Relaxed crystal structures

MgHg2Cd2Te5 (I-4m2), relaxed in r2SCANh:
{"group": "I-4m2", "cell": {"a": 4.623, "c": 32.594}, "sites": [["Mg", "2a", 0, 0, 0], ["Hg", "4e", 0, 0, 0.1997], ["Cd", "4e", 0, 0, 0.401], ["Te", "2c", 0, 0.5, 0.25], ["Te", "4f", 0, 0.5, 0.0484], ["Te", "4f", 0, 0.5, 0.6492]]}
